Relaxed structures from a DFT study of these cases:
- (diisopropylamino)silane adsorbed on methylated amorphous SiO2 (a model of SiOCH), with 2.8 Si-CH3 and 1.4 OH per nm²
- the reaction O-H* + SiH3(NiPr2) → O-SiH3* + HNiPr2 (SiH3(NiPr2) = (diisopropylamino)silane) on methylated amorphous SiO2 (a model of SiOCH), with 2.8 Si-CH3 and 1.4 OH per nm²
- the reaction O-H* + SiH3(NiPr2) → O-SiH2(NiPr2)* + H2 (SiH3(NiPr2) = (diisopropylamino)silane) on methylated amorphous SiO2 (a model of SiOCH), with 2.8 Si-CH3 and 1.4 OH per nm²

They can include metastable forms and reference structures, such as a clean host or a free molecule. Learned potentials proposed many of the starting structures, and made any amorphous part.

A slab (C4H22O56Si30), relaxed in r2SCAN+rVV10 with the first 34 atoms held:
112
Lattice="12.0481 0 0 -0.1842 12.0409 0 0 0 32.5" pbc="T T F"
H 6.495 8.504 6
H 1.397 2.37 6.221
H 5.891 4.253 6.189
H 11.44 11.547 6.236
O 0.269 11.59 6.618
O 0.771 2.226 6.933
O 8.161 3.645 7.092
H 10.634 4.226 7.212
Si 6.606 3.958 7.436
Si 6.571 8.685 7.449
Si 0.771 0.764 7.654
O 7.192 10.182 7.744
H 2.94 4.14 7.884
Si 9.444 3.98 8.027
O 5.941 2.668 8.148
O 7.549 7.546 8.092
O 5.076 8.57 8.086
O 2.237 0.405 8.21
O 6.488 5.182 8.481
O 9.145 0.083 8.704
O 11.695 0.874 8.784
O 9.067 5.368 8.81
O 3.884 10.753 8.875
O 9.703 2.679 8.951
Si 7.654 6.183 8.968
Si 7.948 10.878 9
Si 3.326 0.06 9.346
Si 10.2 1.178 9.301
Si 4.285 9.267 9.312
O 8.806 9.659 9.647
O 2.968 8.441 9.835
O 6.863 11.426 10.101
O 5.329 9.28 10.562
O 2.308 11.819 10.685
Si 3.014 4.297 9.331
O 3.008 5.892 9.469
O 4.473 1.164 9.662
Si 5.366 2.515 9.669
O 4.384 3.746 9.99
O 1.803 3.594 10.151
O 7.309 6.464 10.517
Si 2.85 7.023 10.581
O 6.537 2.628 10.807
O 10.327 1.088 10.904
Si 9.204 9.483 11.212
O 1.408 6.794 11.292
O 11.73 3.26 11.546
O 10.683 10.031 11.478
O 4.138 7.031 11.58
Si 1.302 3.314 11.669
O 9.022 7.97 11.719
Si 7.093 11.467 11.715
Si 10.469 2.333 11.928
O 9.041 3.155 11.872
Si 4.971 8.4 11.918
Si 7.578 2.413 12.036
Si 7.678 7.092 11.952
Si 2.011 0.292 12.134
O 7.933 0.847 12.061
O 8.18 10.354 12.097
O 1.968 1.927 12.217
O 0.321 11.828 12.345
O 6.412 7.966 12.516
O 1.691 4.575 12.642
O 5.864 11.265 12.744
Si 1.16 6.121 12.755
Si 11.435 10.602 12.786
O 3.979 9.243 12.872
O 8.006 5.965 13.036
O 0.266 9.349 13.297
O 2.75 11.612 13.252
O 10.762 1.814 13.418
O 11.701 6.123 13.359
O 7.068 2.761 13.535
H 9.209 3.889 13.735
O 1.933 7.171 13.743
O 10.405 11.239 13.887
Si 3.357 10.277 13.958
Si 1.134 8.475 14.354
Si 5.962 11.249 14.411
Si 10.306 0.698 14.495
O 9.166 4.273 14.621
Si 8.503 5.768 14.577
H 7.063 9.121 14.712
H 8.277 10.391 14.728
O 8.765 1.011 14.829
O 6.215 0.732 14.926
Si 7.368 1.868 14.907
Si 11.305 6.471 14.941
O 2.263 9.5 14.88
O 9.715 6.799 14.962
O 4.531 10.711 14.952
C 7.273 10.136 15.054
H 6.229 5.469 15.429
O 0.065 7.842 15.391
H 1.654 0.522 15.689
C 7.102 6.049 15.729
H 6.826 7.106 15.708
O 11.172 0.871 15.838
H 11.425 4.153 15.753
H 0.882 5.044 16.056
C 11.84 5.113 16.059
H 7.241 10.144 16.146
C 7.233 2.771 16.496
H 6.32 3.363 16.545
Si 0.476 0.281 16.558
H 8.088 3.41 16.696
H 7.355 5.795 16.759
H 0.143 10.867 16.788
H 11.528 5.314 17.086
H 7.173 2.011 17.279
H 0.649 0.989 17.844

A slab (C4H22O56Si30), relaxed in r2SCAN+rVV10 with the first 34 atoms held:
112
Lattice="12.0481 0 0 -0.1842 12.0409 0 0 0 32.5" pbc="T T F"
H 6.495 8.504 6
H 1.397 2.37 6.221
H 5.891 4.253 6.189
H 11.44 11.547 6.236
O 0.269 11.59 6.618
O 0.771 2.226 6.933
O 8.161 3.645 7.092
H 10.634 4.226 7.212
Si 6.606 3.958 7.436
Si 6.571 8.685 7.449
Si 0.771 0.764 7.654
O 7.192 10.182 7.744
H 2.94 4.14 7.884
Si 9.444 3.98 8.027
O 5.941 2.668 8.148
O 7.549 7.546 8.092
O 5.076 8.57 8.086
O 2.237 0.405 8.21
O 6.488 5.182 8.481
O 9.145 0.083 8.704
O 11.695 0.874 8.784
O 9.067 5.368 8.81
O 3.884 10.753 8.875
O 9.703 2.679 8.951
Si 7.654 6.183 8.968
Si 7.948 10.878 9
Si 3.326 0.06 9.346
Si 10.2 1.178 9.301
Si 4.285 9.267 9.312
O 8.806 9.659 9.647
O 2.968 8.441 9.835
O 6.863 11.426 10.101
O 5.329 9.28 10.562
O 2.308 11.819 10.685
Si 3.016 4.299 9.33
O 3.014 5.894 9.468
O 4.472 1.164 9.662
Si 5.366 2.514 9.67
O 4.384 3.746 9.99
O 1.802 3.599 10.148
O 7.308 6.464 10.516
Si 2.849 7.024 10.581
O 6.534 2.624 10.811
O 10.327 1.089 10.903
Si 9.203 9.483 11.213
O 1.407 6.791 11.288
O 11.728 3.264 11.538
O 10.68 10.035 11.484
O 4.135 7.033 11.584
Si 1.3 3.316 11.664
O 9.021 7.97 11.719
Si 7.093 11.468 11.715
Si 10.464 2.341 11.919
O 9.037 3.16 11.861
Si 4.97 8.401 11.919
Si 7.578 2.412 12.036
Si 7.677 7.093 11.952
Si 2.008 0.294 12.134
O 7.938 0.847 12.063
O 8.176 10.352 12.096
O 1.967 1.928 12.209
O 0.318 11.834 12.349
O 6.41 7.965 12.516
O 1.687 4.574 12.642
O 5.864 11.271 12.744
Si 1.157 6.121 12.752
Si 11.431 10.607 12.792
O 3.98 9.251 12.869
O 8.005 5.965 13.035
O 0.264 9.355 13.301
O 2.74 11.617 13.261
O 10.752 1.826 13.41
O 11.698 6.123 13.358
O 7.077 2.757 13.539
H 9.208 3.892 13.742
O 1.93 7.171 13.737
O 10.399 11.249 13.888
Si 3.355 10.279 13.959
Si 1.134 8.475 14.352
Si 5.964 11.249 14.411
Si 10.313 0.71 14.495
O 9.161 4.277 14.627
Si 8.5 5.773 14.577
H 7.059 9.116 14.704
H 8.276 10.384 14.72
O 6.225 0.73 14.93
O 8.776 1.013 14.854
Si 7.376 1.868 14.914
Si 11.303 6.473 14.939
O 2.268 9.492 14.879
O 9.713 6.804 14.961
C 7.272 10.13 15.048
O 4.53 10.717 14.951
H 1.417 1.99 15.286
H 6.227 5.473 15.435
O 0.067 7.841 15.39
C 7.099 6.06 15.728
H 6.82 7.115 15.695
O 11.212 0.899 15.815
H 11.393 4.162 15.754
H 0.872 5.021 16.042
C 11.831 5.112 16.057
H 7.243 10.136 16.14
Si 0.741 1.07 16.235
H 1.227 11.79 16.202
C 7.221 2.78 16.496
H 6.302 3.365 16.529
H 8.068 3.428 16.699
H 7.354 5.818 16.76
H 11.533 5.32 17.087
H 7.158 2.026 17.285
H 0.792 1.632 17.603

A slab (C10H35NO56Si30), relaxed in r2SCAN+rVV10 with the first 34 atoms held:
132
Lattice="12.0481 0 0 -0.1842 12.0409 0 0 0 32.5" pbc="T T F"
H 6.495 8.504 6
H 1.397 2.37 6.221
H 5.891 4.253 6.189
H 11.44 11.547 6.236
O 0.269 11.59 6.618
O 0.771 2.226 6.933
O 8.161 3.645 7.092
H 10.634 4.226 7.212
Si 6.606 3.958 7.436
Si 6.571 8.685 7.449
Si 0.771 0.764 7.654
O 7.192 10.182 7.744
H 2.94 4.14 7.884
Si 9.444 3.98 8.027
O 5.941 2.668 8.148
O 7.549 7.546 8.092
O 5.076 8.57 8.086
O 2.237 0.405 8.21
O 6.488 5.182 8.481
O 9.145 0.083 8.704
O 11.695 0.874 8.784
O 9.067 5.368 8.81
O 3.884 10.753 8.875
O 9.703 2.679 8.951
Si 7.654 6.183 8.968
Si 7.948 10.878 9
Si 3.326 0.06 9.346
Si 10.2 1.178 9.301
Si 4.285 9.267 9.312
O 8.806 9.659 9.647
O 2.968 8.441 9.835
O 6.863 11.426 10.101
O 5.329 9.28 10.562
O 2.308 11.819 10.685
Si 3.014 4.298 9.331
O 3.012 5.893 9.465
O 4.473 1.164 9.663
Si 5.366 2.515 9.669
O 4.382 3.745 9.99
O 1.802 3.6 10.154
O 7.305 6.465 10.515
Si 2.85 7.022 10.579
O 6.538 2.63 10.804
O 10.323 1.087 10.905
Si 9.204 9.482 11.212
O 1.408 6.79 11.287
O 11.729 3.255 11.546
O 10.683 10.027 11.478
O 4.137 7.029 11.58
Si 1.3 3.315 11.67
O 9.018 7.969 11.72
Si 7.094 11.468 11.713
Si 10.467 2.33 11.934
O 9.041 3.154 11.875
Si 4.97 8.398 11.915
Si 7.576 2.416 12.034
Si 7.674 7.091 11.951
Si 2.005 0.294 12.133
O 7.928 0.849 12.063
O 8.179 10.354 12.096
O 1.972 1.929 12.216
O 0.312 11.84 12.336
O 6.409 7.965 12.518
O 1.682 4.575 12.648
O 5.861 11.262 12.737
Si 1.152 6.123 12.751
Si 11.43 10.611 12.785
O 3.975 9.246 12.861
O 7.998 5.958 13.03
O 11.687 6.132 13.343
O 0.276 9.368 13.293
O 2.733 11.613 13.263
O 10.76 1.822 13.427
O 7.057 2.766 13.531
O 1.921 7.172 13.741
H 9.219 3.887 13.756
O 10.386 11.245 13.871
Si 3.354 10.272 13.952
Si 1.129 8.481 14.351
Si 5.962 11.247 14.401
Si 10.304 0.7 14.502
O 9.147 4.274 14.639
Si 8.489 5.771 14.574
H 7.071 9.123 14.696
H 8.278 10.4 14.735
O 8.755 1.019 14.819
O 6.207 0.733 14.913
Si 7.361 1.872 14.9
Si 11.29 6.486 14.923
O 9.699 6.808 14.947
O 2.275 9.486 14.881
O 4.531 10.71 14.943
C 7.272 10.136 15.049
H 3.524 2.217 15.32
H 1.762 2.414 15.38
H 6.214 5.473 15.426
O 0.049 7.855 15.377
H 11.421 4.168 15.737
C 7.085 6.058 15.723
H 6.805 7.113 15.693
O 11.167 0.857 15.841
H 2.449 0.121 16.01
C 2.656 2.24 15.984
C 11.824 5.132 16.045
H 0.867 5.07 16.061
H 7.227 10.135 16.141
H 0.301 10.832 16.255
C 7.201 2.768 16.492
H 6.281 3.354 16.527
H 2.777 3.088 16.665
H 8.047 3.414 16.706
C 2.543 0.923 16.753
H 7.337 5.812 16.755
H 4.671 0.651 16.901
Si 11.852 12.038 16.955
H 11.493 5.338 17.066
H 7.132 2.008 17.273
C 3.804 0.637 17.561
N 1.319 0.849 17.571
H 11.884 3.098 17.864
H 3.56 11.697 18.035
H 10.922 11.692 18.053
H 3.96 1.39 18.337
H 2.081 2.429 18.675
C 1.25 1.721 18.756
C -0.037 2.541 18.791
H 11.139 1.896 18.926
H -0.019 3.245 19.625
H 2.354 0.356 20.033
C 1.426 0.926 20.048
H 0.599 0.223 20.17
H 1.439 1.59 20.916
